Relaxed point defects in AgAu3Sc4O8 (P63/mmc)

Each is one defect in a periodic cell, named by the atoms that it adds and removes. Nearby atoms may have rearranged, and its site needn't be the most stable one. Unless it was free, the lattice is the bulk crystal's, which may come from another functional.

Ag in place of one O atom (Ag7Au18O47Sc24, charge -2, atomic moments summing to 0.8 μB), loosely relaxed in r2SCAN:
96
Lattice="9.6723 5.5843 0 0 11.1686 0 0 0 12.2548" pbc="T T T"
Sc 7.947 8.476 0.057
Sc 8.037 14.017 0.106
Sc 1.657 2.955 0.224
O 0.025 7.436 0.85
O 7.979 4.737 0.903
O 1.594 4.906 0.859
O 6.306 7.518 0.923
O 3.306 13.055 0.949
O 4.795 4.725 0.996
O 3.214 7.531 0.998
O 1.559 10.295 1.024
O 4.804 10.297 0.997
O 8.005 10.366 1.008
O 6.362 13.068 0.999
Au 9.498 7.481 2.221
Au 4.783 4.706 3.038
Ag 8.039 5.267 3.044
Ag 0.861 6.172 3.024
Au 3.302 7.545 3.034
Ag 6.455 7.628 3.04
Au 4.852 10.267 3.044
Au 6.346 13.039 3.043
Au 8.948 13.912 3.047
Au 1.634 3.614 3.118
Au 1.534 10.307 3.07
Au 8.066 10.292 3.056
Ag 3.458 12.82 3.079
O 4.831 4.692 5.077
O 3.256 7.496 5.063
O 1.595 10.328 5.109
O 4.853 10.284 5.086
O 8.09 10.293 5.1
O 6.395 13.044 5.08
O 1.607 4.779 5.232
O 8.068 4.816 5.17
O 0.081 7.427 5.218
O 6.453 7.5 5.152
O 9.639 7.452 5.183
O 3.267 13.034 5.204
Sc 8.093 14.039 5.941
Sc 1.577 2.846 6.015
Sc 3.218 5.616 6.101
Sc 6.459 5.627 6.141
Sc 1.612 8.438 6.099
Sc 4.857 8.423 6.119
Sc 8.106 8.411 6.108
Sc 6.474 11.213 6.103
Sc 4.836 2.833 6.167
Sc 0.033 5.639 6.249
Sc 9.66 5.684 6.188
Sc 3.22 11.222 6.163
O 6.475 3.747 7.059
O 4.826 6.567 7.131
O 3.242 9.347 7.079
O 6.452 9.378 7.144
O 8.018 12.19 7.128
O 9.668 14.933 7.137
O 1.637 0.984 7.224
O 3.242 3.775 7.163
O 1.691 6.611 7.163
O 8.023 6.582 7.224
O 9.666 9.34 7.162
O 4.873 12.115 7.156
Ag 6.479 3.757 9.149
Au 4.824 6.578 9.149
Au 3.209 3.766 9.192
Au 1.659 6.622 9.157
Au 8.048 6.609 9.243
Ag 3.199 9.39 9.158
Au 6.443 9.383 9.17
Au 4.828 12.122 9.173
Au 8.011 12.187 9.157
Au 9.649 14.965 9.168
Au 1.572 1.02 9.273
Ag 0.006 3.662 9.265
O 3.181 3.78 11.235
O 6.424 3.771 11.242
O 1.639 6.638 11.15
O 4.799 6.59 11.168
O 3.165 9.406 11.246
O 6.424 9.4 11.211
O 4.8 12.136 11.192
O 7.971 12.179 11.187
O 9.636 14.978 11.213
O 1.512 1.08 11.34
O 8.062 6.651 11.278
O 9.639 9.23 11.395
Sc 9.664 11.232 12.1
Sc 4.819 2.861 12.174
Sc 6.411 5.644 12.208
Sc 9.602 5.604 12.234
Sc 3.194 5.671 12.212
Sc 1.569 8.44 12.24
Sc 4.775 8.457 12.174
Sc 3.164 11.253 12.24
Sc 6.406 11.251 12.233

Ag in place of one O atom (Ag7Au18O47Sc24, charge -4, atomic moments summing to 0.7 μB), loosely relaxed in r2SCAN:
96
Lattice="9.6723 5.5843 0 0 11.1686 0 0 0 12.2548" pbc="T T T"
Sc 9.595 5.623 0.068
Sc 7.969 8.47 0.071
Sc 8.036 14.025 0.099
Sc 1.648 2.95 0.195
O 1.594 4.899 0.822
O 0.02 7.44 0.784
O 7.946 4.726 0.86
O 6.308 7.505 0.913
O 3.299 13.052 0.899
O 4.794 4.716 0.986
O 3.211 7.523 0.99
O 1.589 10.291 1.023
O 4.8 10.29 0.984
O 7.998 10.366 1.004
O 6.351 13.057 0.978
Au 9.574 7.566 2.167
Au 4.784 4.697 3.03
Ag 0.764 6.219 3.027
Au 3.269 7.532 3.032
Ag 6.508 7.667 3.046
Au 4.852 10.25 3.036
Au 6.337 13.034 3.03
Au 8.911 14.018 3.045
Au 1.72 3.668 3.108
Ag 8.21 5.455 3.109
Au 1.513 10.314 3.088
Au 8.059 10.287 3.056
Ag 3.401 12.723 3.062
O 4.838 4.69 5.074
O 3.25 7.495 5.069
O 1.595 10.325 5.144
O 4.846 10.271 5.086
O 8.089 10.281 5.105
O 6.385 13.03 5.078
O 9.639 7.45 5.226
O 6.448 7.489 5.177
O 3.262 13.019 5.225
O 1.598 4.787 5.265
O 8.061 4.806 5.261
O 0.089 7.418 5.294
Sc 8.095 14.03 5.919
Sc 1.582 2.846 5.996
Sc 4.833 2.821 6.145
Sc 3.22 5.614 6.09
Sc 1.607 8.433 6.118
Sc 4.853 8.415 6.11
Sc 8.102 8.406 6.12
Sc 6.47 11.205 6.087
Sc 6.461 5.616 6.162
Sc 9.655 5.676 6.217
Sc 3.215 11.217 6.173
Sc 0.036 5.64 6.268
O 3.249 3.774 7.143
O 4.819 6.563 7.135
O 3.253 9.339 7.092
O 6.441 9.378 7.142
O 7.995 12.175 7.129
O 6.456 14.893 7.068
O 1.641 0.987 7.23
O 1.714 6.602 7.176
O 8.014 6.593 7.247
O 0 9.345 7.165
O 9.662 9.335 7.167
O 4.877 12.103 7.15
Ag 6.458 3.732 9.145
Au 4.82 6.575 9.148
Au 3.224 3.763 9.17
Au 1.669 6.621 9.161
Ag 3.205 9.387 9.162
Au 6.435 9.378 9.171
Au 4.827 12.109 9.164
Au 7.998 12.174 9.151
Au 9.657 14.972 9.19
Au 1.579 1.018 9.275
Ag 0 3.677 9.254
Au 8.043 6.615 9.259
O 1.653 6.64 11.144
O 3.193 3.784 11.205
O 6.408 3.756 11.22
O 4.792 6.591 11.161
O 3.176 9.392 11.237
O 6.425 9.388 11.209
O 4.804 12.12 11.178
O 7.957 12.169 11.173
O 9.647 15.007 11.223
O 1.495 1.061 11.329
O 8.069 6.652 11.284
O 9.628 9.25 11.358
Sc 9.666 11.236 12.09
Sc 4.813 2.852 12.168
Sc 6.421 5.637 12.195
Sc 3.196 5.664 12.207
Sc 1.563 8.445 12.234
Sc 4.781 8.448 12.185
Sc 6.405 11.242 12.226
Sc 3.154 11.251 12.217

Ag in place of one Sc atom (Ag7Au18O48Sc23, charge -2), relaxed in r2SCAN:
96
Lattice="9.6723 5.5843 0 0 11.1686 0 0 0 12.2548" pbc="T T T"
Sc 4.837 2.794 -0.001
Sc 0 5.587 -0.001
Ag 9.67 5.586 0.038
Sc 4.834 8.379 0
O 3.232 1.869 0.985
O 1.628 4.688 1.026
O 4.8 4.655 1.026
O -0.001 7.437 0.986
O 3.241 7.419 1.026
O 6.438 7.452 0.987
O 4.87 10.239 1.026
O 8.043 10.269 1.026
O 6.428 13 1.026
O 0 2.134 1.129
O 7.825 4.518 1.128
O 1.842 10.106 1.127
Au 0.004 1.941 3.107
Ag 3.22 1.86 3.069
Au 1.627 4.673 3.056
Au 4.817 4.654 3.056
Au 3.234 7.423 3.056
Ag 6.451 7.442 3.07
Au 1.688 10.195 3.106
Au 4.861 10.237 3.056
Au 8.051 10.252 3.056
Au 6.439 13.005 3.057
Ag 9.671 13.033 3.069
Au 7.995 15.779 3.107
O 1.621 4.664 5.103
O 4.823 4.66 5.102
O 8.071 4.662 5.132
O 3.224 7.433 5.103
O 9.671 7.432 5.133
O 1.599 10.247 5.13
O 4.847 10.243 5.103
O 8.049 10.245 5.102
O 6.445 13.017 5.104
O 3.227 1.865 5.166
O 6.444 7.447 5.167
O 9.671 13.026 5.166
Sc 1.612 2.792 6.125
Sc 4.834 2.792 6.125
Sc 3.223 5.584 6.124
Sc 6.448 5.584 6.126
Sc 9.671 5.585 6.13
Sc 1.61 8.378 6.124
Sc 4.837 8.376 6.125
Sc 8.059 8.376 6.127
Sc 3.223 11.17 6.125
Sc 6.448 11.168 6.124
Sc 9.67 11.171 6.124
Sc 8.061 13.962 6.126
O 1.601 0.925 7.123
O -0.001 3.73 7.082
O 3.225 3.738 7.148
O 6.442 3.719 7.082
O 1.623 6.509 7.147
O 4.823 6.51 7.147
O 8.07 6.509 7.125
O 0 9.32 7.124
O 3.229 9.305 7.081
O 6.446 9.321 7.148
O 4.848 12.094 7.148
O 8.047 12.092 7.147
Ag 0.002 3.719 9.178
Au 3.235 3.741 9.195
Au 1.624 6.499 9.192
Au 4.814 6.511 9.194
Au 7.997 6.549 9.152
Ag 3.223 9.307 9.177
Au 6.438 9.321 9.194
Au 1.679 12.136 9.15
Au 4.856 12.094 9.194
Au 8.045 12.074 9.194
Au 9.671 14.81 9.151
Ag 6.451 14.889 9.178
O 1.83 1.06 11.131
O 7.843 6.641 11.132
O 9.67 14.64 11.131
O 3.242 3.753 11.226
O 1.626 6.49 11.222
O 4.803 6.518 11.225
O 6.43 9.335 11.224
O 4.867 12.102 11.223
O 8.043 12.07 11.224
O 6.436 3.717 11.261
O 3.234 9.303 11.26
O 9.671 9.323 11.261
Sc 3.196 11.17 12.25
Sc 1.595 2.771 12.251
Sc 3.222 5.587 12.251
Sc 6.475 5.584 12.252
Sc 1.599 8.402 12.25
Sc 8.074 8.355 12.252
Sc 6.447 11.17 12.25
Sc 8.072 13.986 12.251

Ag in place of one Sc atom (Ag7Au18O48Sc23, charge -1, atomic moments summing to 1 μB), relaxed in r2SCAN:
96
Lattice="9.6723 5.5843 0 0 11.1686 0 0 0 12.2548" pbc="T T T"
Sc 1.622 8.394 0.036
Sc 3.215 11.152 0.035
Sc 8.073 13.983 0.001
O 3.226 1.868 0.979
O 1.618 4.657 1.026
O 4.818 4.656 1.018
O 3.245 7.405 1.034
O 6.44 7.451 0.969
O 4.883 10.24 1.033
O 8.05 10.251 1.018
O 6.448 13.023 1.027
O 9.668 13.026 0.98
O 7.965 4.617 1.067
O 9.658 7.541 1.064
O 1.858 10.097 1.153
Au 4.825 4.657 3.05
Au 8.051 10.246 3.05
Ag 3.218 1.857 3.072
Au 8.047 4.649 3.071
Au 1.619 4.653 3.06
Au 3.23 7.419 3.069
Ag 0.001 7.455 3.074
Ag 6.441 7.45 3.053
Au 9.671 7.46 3.069
Au 1.694 10.191 3.13
Au 4.862 10.247 3.068
Au 6.453 13.024 3.061
O 0.008 1.846 5.1
O 1.623 4.66 5.101
O 4.82 4.655 5.092
O 3.218 7.435 5.11
O 6.438 7.451 5.148
O 4.843 10.248 5.111
O 8.05 10.251 5.092
O 6.448 13.017 5.102
O 8.077 15.821 5.103
O 0.004 7.446 5.174
O 1.601 10.243 5.15
O 3.227 13.025 5.172
Sc 0 0 6.127
Sc 1.611 2.79 6.124
Sc 4.836 2.791 6.126
Sc 0 5.584 6.126
Sc 3.224 5.584 6.126
Sc 6.449 5.584 6.105
Sc 1.611 8.377 6.149
Sc 4.836 8.376 6.126
Sc 8.061 8.375 6.103
Sc 3.223 11.169 6.147
Sc 6.448 11.168 6.127
Sc 8.061 13.962 6.128
O 3.224 3.735 7.15
O 6.445 3.727 7.079
O 4.829 6.504 7.141
O 8.071 6.509 7.103
O 3.234 9.302 7.102
O 6.454 9.317 7.141
O 9.668 9.306 7.077
O 1.596 0.931 7.15
O 1.622 6.502 7.161
O 4.852 12.097 7.16
O 8.05 12.092 7.151
O 9.664 14.906 7.152
Au 7.975 6.564 9.122
Au 1.625 0.939 9.181
Au 3.217 3.731 9.191
Ag 6.452 3.729 9.179
Au 1.617 6.51 9.203
Au 4.806 6.509 9.184
Ag 3.229 9.304 9.197
Au 6.44 9.336 9.183
Ag 9.67 9.299 9.176
Au 4.845 12.099 9.203
Au 8.05 12.104 9.193
Au 9.67 14.883 9.184
O 7.813 6.657 11.099
O 3.224 3.731 11.225
O 1.622 6.502 11.235
O 4.79 6.513 11.218
O 0.014 9.212 11.187
O 6.427 9.347 11.218
O 1.707 12.136 11.184
O 4.854 12.097 11.235
O 8.054 12.096 11.226
O 0.004 3.727 11.271
O 3.231 9.302 11.282
O 6.447 14.886 11.272
Sc 6.457 5.601 12.217
Sc 8.05 8.36 12.216
Ag -0.001 0.001 12.251
Sc 1.599 2.77 12.251
Sc 4.836 2.793 12.253
Sc -0.001 5.584 12.253
Sc 3.22 5.577 12.253
Sc 4.836 8.377 12.253
Sc 6.452 11.175 12.253

Sc in place of one O atom (Ag6Au18O47Sc25, charge +3), loosely relaxed in r2SCAN:
96
Lattice="9.6723 5.5843 0 0 11.1686 0 0 0 12.2548" pbc="T T T"
Sc 4.894 2.836 0.025
Sc 0.03 5.609 0.008
Sc 4.802 8.453 0.031
Sc 3.235 11.229 0.003
Sc 8.086 13.952 0.072
O 3.247 1.947 0.94
O 1.695 4.678 0.993
O 4.921 4.746 0.991
O 0.042 7.443 1.007
O 3.233 7.473 1.04
O 1.607 10.266 1.028
O 4.843 10.343 1.029
O 8.03 10.294 1.012
O 6.465 13.026 1.048
O 8.036 4.881 1.157
O 6.598 7.32 1.166
Au 0.176 2.073 2.289
Sc 7.597 6.297 2.605
Ag 3.162 1.922 3.027
Au 1.659 4.595 3.025
Au 4.934 4.727 3.027
Au 8.047 10.215 3.05
Ag 0.162 7.143 3.096
Au 3.137 7.403 3.069
Ag 5.769 8.191 3.149
Au 1.575 10.262 3.069
Au 4.708 10.563 3.065
Au 6.431 12.959 3.082
Au 8.35 15.017 3.194
O 1.616 4.629 5.044
O 4.849 4.644 5.047
O 6.521 7.327 4.995
O 3.211 7.404 5.083
O 9.659 7.372 5.055
O 1.598 10.213 5.094
O 8.045 10.219 5.073
O 4.836 10.266 5.08
O 3.221 12.992 5.103
O 6.465 12.976 5.101
O 8.077 15.809 5.13
O 0.008 7.407 5.171
Sc 1.569 2.734 6.044
Sc 8.108 8.316 6.048
Sc 0.008 0.012 6.122
Sc 0.001 5.546 6.149
Sc 3.22 5.541 6.11
Sc 4.846 8.346 6.112
Sc 3.22 11.149 6.144
Sc 4.823 13.927 6.095
Sc 6.454 5.544 6.16
Sc 1.612 8.351 6.159
Sc 6.453 11.132 6.167
Sc 8.072 13.937 6.185
O 0.002 3.687 7.068
O 3.216 3.7 7.106
O 4.832 6.496 7.122
O 6.453 9.249 7.124
O 3.259 9.269 7.076
O 6.424 14.851 7.086
O 1.637 6.465 7.154
O 8.052 6.493 7.169
O 0.017 9.291 7.187
O 1.618 12.078 7.168
O 4.843 12.079 7.15
O 8.056 12.052 7.176
Au 3.263 3.749 9.134
Au 1.599 0.948 9.202
Ag 0.002 3.694 9.184
Au 1.639 6.504 9.187
Au 8.11 6.544 9.206
Au 4.848 6.554 9.161
Au 0.002 9.315 9.217
Ag 3.255 9.307 9.188
Au 6.457 9.277 9.175
Au 4.843 12.101 9.181
Au 8.07 12.098 9.21
Ag 6.478 14.833 9.181
O 3.331 3.812 11.185
O 1.644 6.532 11.231
O 4.855 6.628 11.219
O 4.846 12.156 11.22
O 1.576 0.981 11.269
O 0.009 3.701 11.339
O 8.156 6.6 11.275
O 3.255 9.34 11.315
O 6.443 9.303 11.258
O 8.089 12.155 11.255
O 6.533 14.889 11.296
O 9.651 14.928 11.279
Sc 6.455 5.608 12.009
Sc 1.753 2.895 12.087
Sc 3.271 5.649 12.246
Sc 1.628 8.392 12.245
Sc 8.045 8.475 12.226
Sc 0.047 11.143 12.206
Sc 6.45 11.221 12.185

Sc in place of one O atom (Ag6Au18O47Sc25, charge +5), loosely relaxed in r2SCAN:
96
Lattice="9.6723 5.5843 0 0 11.1686 0 0 0 12.2548" pbc="T T T"
Sc 3.267 5.608 0.022
Sc 6.521 5.7 0.047
Sc 8.062 8.471 0.002
Sc 6.462 11.258 0.012
Sc 1.654 8.373 0.093
Sc 4.889 8.389 0.073
Sc 8.171 14.039 0.099
O 0.129 1.812 0.822
O 1.636 4.589 0.964
O 4.908 4.658 1.026
O 0.055 7.491 1.047
O 6.53 7.516 1.024
O 4.817 10.335 1.044
O 6.47 13.147 1.048
O 8.322 4.893 1.056
O 3.275 7.427 1.091
O 8.049 10.351 1.056
O 1.6 10.472 1.061
Sc 0.2 0.53 2.355
Au 1.738 4.577 2.998
Ag 3.665 13.173 3.03
Au 4.83 4.621 3.062
Au 3.25 7.343 3.121
Ag 0.052 7.46 3.131
Ag 6.407 7.458 3.112
Au 1.973 9.925 3.086
Au 4.822 10.331 3.081
Au 7.855 10.537 3.076
Au 6.479 13.063 3.086
Au 7.88 15.682 3.064
Au 9.176 8.454 3.608
O 0.43 1.206 4.327
O 1.679 4.627 5.029
O 4.822 4.609 5.093
O 3.211 7.345 5.141
O 1.698 10.034 5.092
O 4.844 10.217 5.109
O 7.934 10.31 5.102
O 6.448 12.979 5.117
O 8 15.7 5.067
O 0.001 7.384 5.198
O 6.408 7.418 5.187
O 3.304 12.953 5.154
Sc 1.684 2.718 5.977
Sc 0.023 11.043 5.973
Sc 0.002 5.519 6.102
Sc 6.438 5.535 6.142
Sc 4.784 8.325 6.141
Sc 3.229 5.518 6.191
Sc 1.613 8.271 6.24
Sc 3.224 11.107 6.156
Sc 6.397 11.17 6.224
Sc 4.841 13.922 6.185
Sc 8.058 13.881 6.202
Sc 7.892 8.4 6.256
O 0.004 3.564 6.893
O 1.529 0.887 7.025
O 8.161 6.482 7.013
O 3.165 3.637 7.148
O 0 9.304 7.136
O 3.227 9.253 7.136
O 6.45 14.86 7.12
O 1.596 6.38 7.204
O 4.835 6.45 7.194
O 6.378 9.302 7.221
O 8.068 12.016 7.205
O 4.809 12.071 7.231
Ag 9.618 9.335 9.031
Au 1.651 0.968 9.061
Au 8.092 6.577 9.061
Au 3.22 3.678 9.19
Ag 6.57 3.798 9.193
Au 1.629 6.466 9.237
Au 4.862 6.49 9.231
Ag 3.261 9.196 9.214
Au 0.052 9.288 9.166
Au 8.07 12.121 9.236
Au 6.424 9.349 9.253
Au 4.808 12.142 9.259
O 8.02 6.643 11.112
O 1.775 12.18 11.126
O 0.095 9.275 11.212
O 9.589 9.443 11.181
O 3.298 3.717 11.258
O 6.654 3.864 11.298
O 4.884 6.541 11.284
O 1.665 6.56 11.285
O 3.25 9.261 11.321
O 6.445 9.393 11.29
O 4.806 12.209 11.326
O 8.066 12.217 11.284
Sc 0.028 0.08 11.693
Sc 1.485 2.953 11.919
Sc 5.073 2.97 12.041
Sc 3.265 11.051 12.08
Sc 0.008 5.679 12.253

Sc in place of one O atom (Ag6Au18O47Sc25, charge -1), loosely relaxed in r2SCAN:
96
Lattice="9.6723 5.5843 0 0 11.1686 0 0 0 12.2548" pbc="T T T"
Sc 1.711 8.37 0.021
Sc 4.911 8.422 0.14
Sc 3.285 11.211 0.079
Sc 8.151 14.033 0.368
O 4.998 4.73 0.715
O 8.165 4.986 0.68
O 1.555 10.306 0.932
O 3.332 1.935 0.964
O 1.773 4.712 1.031
O 6.72 7.336 0.96
O 0.179 7.391 1.002
O 8.093 10.306 1.029
O 3.298 7.441 1.067
O 4.907 10.316 1.077
O 6.411 13.01 1.058
Au 0.278 2.185 2.299
Sc 7.834 6.109 2.266
Au 1.449 10.284 3.005
Ag 3.194 1.857 3.057
Au 1.686 4.632 3.066
Ag 0.307 7.155 3.128
Au 3.2 7.359 3.113
Ag 5.892 7.967 3.127
Au 8.031 10.236 3.07
Au 4.752 10.4 3.112
Au 6.254 12.96 3.113
Au 8.263 14.795 3.092
Au 5.641 5.187 3.2
O 1.529 4.642 5.084
O 3.163 7.4 5.144
O 9.568 7.404 5.058
O 1.532 10.211 5.064
O 4.768 10.223 5.139
O 7.976 10.25 5.101
O 3.136 12.978 5.144
O 4.62 4.54 5.223
O 8.033 4.637 5.245
O 6.376 7.518 5.235
O 6.327 12.975 5.153
O 9.618 12.968 5.221
Sc 1.48 2.734 6.027
Sc 6.341 5.532 5.962
Sc 9.575 5.586 6.09
Sc 8.017 8.342 6.097
Sc 1.543 8.352 6.132
Sc 3.128 11.134 6.128
Sc 7.988 13.974 6.145
Sc 4.721 2.776 6.186
Sc 3.153 5.521 6.163
Sc 4.782 8.351 6.225
Sc 9.595 11.147 6.194
Sc 6.376 11.159 6.18
O 6.36 3.687 7.109
O 7.963 6.498 7.112
O 3.135 9.292 7.136
O 9.613 9.281 7.11
O 1.529 0.902 7.152
O 3.049 3.657 7.172
O 1.548 6.486 7.188
O 4.761 6.472 7.156
O 6.395 9.332 7.212
O 4.738 12.035 7.187
O 7.976 12.071 7.22
O 9.642 14.871 7.177
Au 8.114 6.613 9.092
Au 1.622 0.951 9.172
Ag 0.044 3.737 9.213
Au 3.168 3.711 9.169
Au 1.626 6.504 9.204
Au 4.814 6.586 9.16
Au 0.018 9.244 9.188
Ag 3.238 9.325 9.244
Au 6.442 9.351 9.233
Au 4.803 12.064 9.205
Ag 6.526 14.769 9.163
Au 8.061 12.105 9.264
O 8.241 6.728 11.093
O 1.725 1.034 11.221
O 3.287 3.771 11.183
O 1.715 6.524 11.225
O 4.86 6.718 11.178
O 0.066 9.174 11.215
O 4.87 12.099 11.227
O 6.647 14.79 11.237
O 0.112 3.72 11.347
O 6.475 9.351 11.283
O 8.136 12.161 11.312
O 3.338 9.336 11.368
Sc 6.489 5.587 11.811
Sc 0.109 11.082 11.805
Sc 1.788 2.881 12.219
Sc 4.945 2.862 12.206
Sc 8.102 8.502 12.179
Sc 6.509 11.256 12.218
Sc 0.093 5.631 12.251
Sc 3.364 5.624 12.252

Sc in place of one O atom (Ag6Au18O47Sc25, charge -3), loosely relaxed in r2SCAN:
96
Lattice="9.6723 5.5843 0 0 11.1686 0 0 0 12.2548" pbc="T T T"
Sc 6.545 11.239 0.066
Sc 8.162 8.408 0.297
Sc 1.682 8.513 0.327
O 0.23 1.679 0.721
O 8.264 4.784 0.651
O 1.648 10.604 0.734
O 1.684 4.845 0.859
O 9.661 13.064 0.948
O 4.922 4.727 1.022
O 6.44 7.479 0.958
O 4.896 10.276 0.996
O 6.589 13.148 1.031
O 3.393 7.45 1.061
O 8.137 10.405 1.075
Sc 1.202 0.762 2.23
Ag 3.708 13.071 2.425
Au 1.525 3.468 2.989
Au 4.778 10.278 3.043
Au 4.731 4.584 3.052
Au 8.744 5.101 3.148
Ag 6.235 6.914 3.099
Au 3.366 7.327 3.095
Au 8.748 7.85 3.118
Au 1.551 9.31 3.092
Au 8.028 10.412 3.115
Ag 9.314 12.987 3.09
Au 6.467 13.071 3.061
O 4.735 4.604 5.082
O 3.22 7.373 5.121
O 4.802 10.196 5.084
O 8.002 10.242 5.145
O 3.233 12.944 5.099
O 6.399 12.976 5.086
O 1.563 4.721 5.185
O 6.384 7.422 5.247
O 9.601 12.988 5.229
O 9.591 7.372 5.316
O 1.562 10.264 5.284
O 7.965 15.741 5.267
Sc 1.563 2.775 5.936
Sc 6.391 5.525 6.127
Sc 1.569 8.383 6.095
Sc 3.158 11.15 6.13
Sc 6.394 11.127 6.135
Sc 4.742 13.896 6.087
Sc 3.129 5.531 6.162
Sc 9.61 5.55 6.173
Sc 4.802 8.331 6.17
Sc 8.037 8.327 6.194
Sc 9.662 11.14 6.181
Sc 7.997 13.937 6.179
O 1.598 0.957 7.142
O 6.321 3.651 7.111
O 3.21 9.254 7.131
O 9.63 9.303 7.148
O 3.18 3.671 7.161
O 1.593 6.533 7.216
O 4.761 6.456 7.172
O 7.953 6.46 7.208
O 6.387 9.315 7.217
O 7.963 12.047 7.182
O 4.82 12.057 7.18
O 9.629 14.825 7.193
Au 1.757 1.054 9.114
Au 3.26 3.734 9.199
Ag 6.399 3.716 9.16
Au 4.828 6.507 9.182
Au 1.656 6.597 9.241
Au 8.002 6.613 9.19
Au 0.078 9.25 9.184
Ag 3.234 9.245 9.214
Ag 9.643 9.325 9.23
Au 4.895 12.124 9.21
Au 8.025 12.099 9.192
Au 6.469 9.358 9.259
O 1.895 1.173 11.101
O 6.492 3.782 11.225
O 4.909 6.549 11.194
O 8.042 6.76 11.177
O 0.218 9.238 11.177
O 8.068 12.162 11.204
O 3.354 3.747 11.261
O 1.725 6.714 11.261
O 3.279 9.294 11.307
O 6.575 9.402 11.302
O 9.655 9.369 11.329
O 4.965 12.22 11.262
Sc 0.077 0.083 11.674
Sc 3.348 11.166 12.036
Sc 5.003 2.914 12.224
Sc 1.626 3.001 12.221
Sc 0.1 5.709 12.179
Sc 3.279 5.67 12.228
Sc 6.576 5.664 12.246
Sc 4.946 8.41 12.198
Sc 8.187 14.077 12.186

Sc in place of one O atom (Ag6Au18O47Sc25, charge +2, atomic moments summing to 0.8 μB), loosely relaxed in r2SCAN:
96
Lattice="9.6723 5.5843 0 0 11.1686 0 0 0 12.2548" pbc="T T T"
Sc 3.299 5.615 0.057
Sc 4.829 8.418 0.055
Sc 8.07 8.438 0.081
Sc 3.247 11.192 0.065
Sc 8.111 13.958 0.217
O 3.272 1.92 0.948
O 8.073 4.881 0.906
O 1.711 4.642 1.014
O 4.976 4.707 0.976
O 0.113 7.381 0.962
O 1.561 10.25 0.973
O 8.061 10.3 1.036
O 6.435 12.984 1.036
O 3.256 7.457 1.061
O 4.873 10.294 1.056
O 6.626 7.221 1.16
Au 0.127 2.017 2.34
Sc 7.669 5.961 2.51
Ag 3.179 1.875 3.036
Au 1.69 4.523 3.045
Au 4.943 4.719 3.017
Au 1.508 10.275 3.024
Ag 0.32 6.96 3.082
Au 3.204 7.455 3.092
Ag 5.982 8.06 3.138
Au 8.05 10.249 3.076
Au 4.749 10.446 3.092
Au 6.341 12.948 3.076
Au 8.467 14.715 3.215
O 4.819 4.695 5.042
O 3.189 1.873 5.118
O 1.592 4.662 5.061
O 8.002 4.812 5.074
O 3.205 7.469 5.106
O 6.418 7.467 5.146
O 9.634 7.465 5.064
O 1.571 10.263 5.061
O 4.823 10.283 5.118
O 8.02 10.281 5.102
O 6.396 13.005 5.104
O 0.007 7.424 5.176
Sc 1.539 2.785 6.075
Sc 4.794 2.809 6.105
Sc 3.196 5.594 6.098
Sc 9.632 5.658 6.062
Sc 1.579 8.405 6.15
Sc 8.076 8.386 6.077
Sc 3.184 11.192 6.124
Sc 8.034 14.017 6.077
Sc 6.426 5.614 6.164
Sc 4.819 8.403 6.186
Sc 6.427 11.193 6.2
Sc 9.643 11.191 6.186
O 6.414 3.728 7.062
O 3.196 3.755 7.118
O 3.193 9.338 7.109
O 9.653 9.331 7.11
O 9.63 14.939 7.126
O 1.581 0.944 7.151
O 1.622 6.519 7.157
O 4.778 6.524 7.157
O 8.038 6.551 7.161
O 6.435 9.335 7.191
O 4.797 12.127 7.161
O 8.028 12.152 7.177
Au 3.254 3.761 9.147
Au 1.612 0.955 9.179
Au 1.65 6.5 9.187
Au 4.814 6.56 9.183
Au 8.108 6.589 9.174
Ag 3.246 9.344 9.215
Au 6.459 9.3 9.233
Ag 9.671 9.279 9.222
Au 4.819 12.1 9.189
Au 8.068 12.125 9.218
Ag 6.492 14.791 9.152
Au 9.654 14.881 9.158
O 1.646 0.974 11.239
O 3.329 3.796 11.199
O 1.701 6.481 11.224
O 4.837 6.61 11.228
O 8.167 6.654 11.214
O 4.845 12.1 11.225
O 9.67 14.831 11.213
O 3.291 9.321 11.333
O 6.481 9.26 11.308
O 8.097 12.144 11.266
O 6.555 14.827 11.265
O 0.019 3.649 11.371
Sc 6.488 5.581 11.904
Sc 0.059 11.092 12.009
Sc 1.768 2.862 12.124
Sc 0.046 5.59 12.211
Sc 1.65 8.353 12.219
Sc 6.476 11.195 12.178
Sc 4.914 13.971 12.235
